Relaxed crystal structures

RaBaPt (R3m), relaxed in r2SCAN:
{"group": "R3m", "cell": {"a": 4.651, "c": 22.892}, "sites": [["Pt", "3a", 0, 0, 0], ["Ba", "3a", 0, 0, 0.2624], ["Ra", "3a", 0, 0, 0.7437]]}

BaSrPt (R3m), relaxed in r2SCAN:
{"group": "R3m", "cell": {"a": 4.496, "c": 21.748}, "sites": [["Pt", "3a", 0, 0, 0], ["Ba", "3a", 0, 0, 0.2555], ["Sr", "3a", 0, 0, 0.7393]]}

Ra2BaPt2 (R-3m), relaxed in r2SCAN:
{"group": "R-3m", "cell": {"a": 4.645, "c": 34.389}, "sites": [["Ba", "3a", 0, 0, 0], ["Pt", "6c", 0, 0, 0.3873], ["Ra", "6c", 0, 0, 0.2312]]}

Ra3BaPt2 (R3m), relaxed in r2SCAN:
{"group": "R3m", "cell": {"a": 4.676, "c": 46.133}, "sites": [["Pt", "3a", 0, 0, 0], ["Pt", "3a", 0, 0, 0.4981], ["Ba", "3a", 0, 0, 0.1298], ["Ra", "3a", 0, 0, 0.371], ["Ra", "3a", 0, 0, 0.6291], ["Ra", "3a", 0, 0, 0.8694]]}

SrPtTl2 (Cmcm), relaxed in r2SCAN:
{"group": "Cmcm", "cell": {"a": 4.428, "b": 11.141, "c": 8.356}, "sites": [["Sr", "4c", 0, 0.0653, 0.25], ["Tl", "8f", 0, 0.3539, 0.0507], ["Pt", "4c", 0, 0.7794, 0.25]]}

Ra4IrPt (R-3m), relaxed in r2SCAN:
{"group": "R-3m", "cell": {"a": 4.679, "c": 45.2}, "sites": [["Pt", "3a", 0, 0, 0], ["Ir", "3b", 0, 0, 0.5], ["Ra", "6c", 0, 0, 0.3714], ["Ra", "6c", 0, 0, 0.1312]]}

Ra3BaPt2 (P-4m2), relaxed in r2SCAN:
{"group": "P-4m2", "cell": {"a": 5.553, "c": 7.849}, "sites": [["Ba", "1a", 0, 0, 0], ["Ra", "1b", 0.5, 0.5, 0], ["Ra", "1c", 0.5, 0.5, 0.5], ["Ra", "1d", 0, 0, 0.5], ["Pt", "2g", 0, 0.5, 0.2467]]}

Ra3BaPt2 (P3m1), relaxed in r2SCAN:
{"group": "P3m1", "cell": {"a": 4.668, "c": 15.467}, "sites": [["Pt", "1a", 0, 0, 0], ["Pt", "1a", 0, 0, 0.4961], ["Ra", "1b", "1/3", "2/3", 0.1123], ["Ba", "1c", "2/3", "1/3", 0.3914], ["Ra", "1b", "1/3", "2/3", 0.6095], ["Ra", "1c", "2/3", "1/3", 0.8877]]}
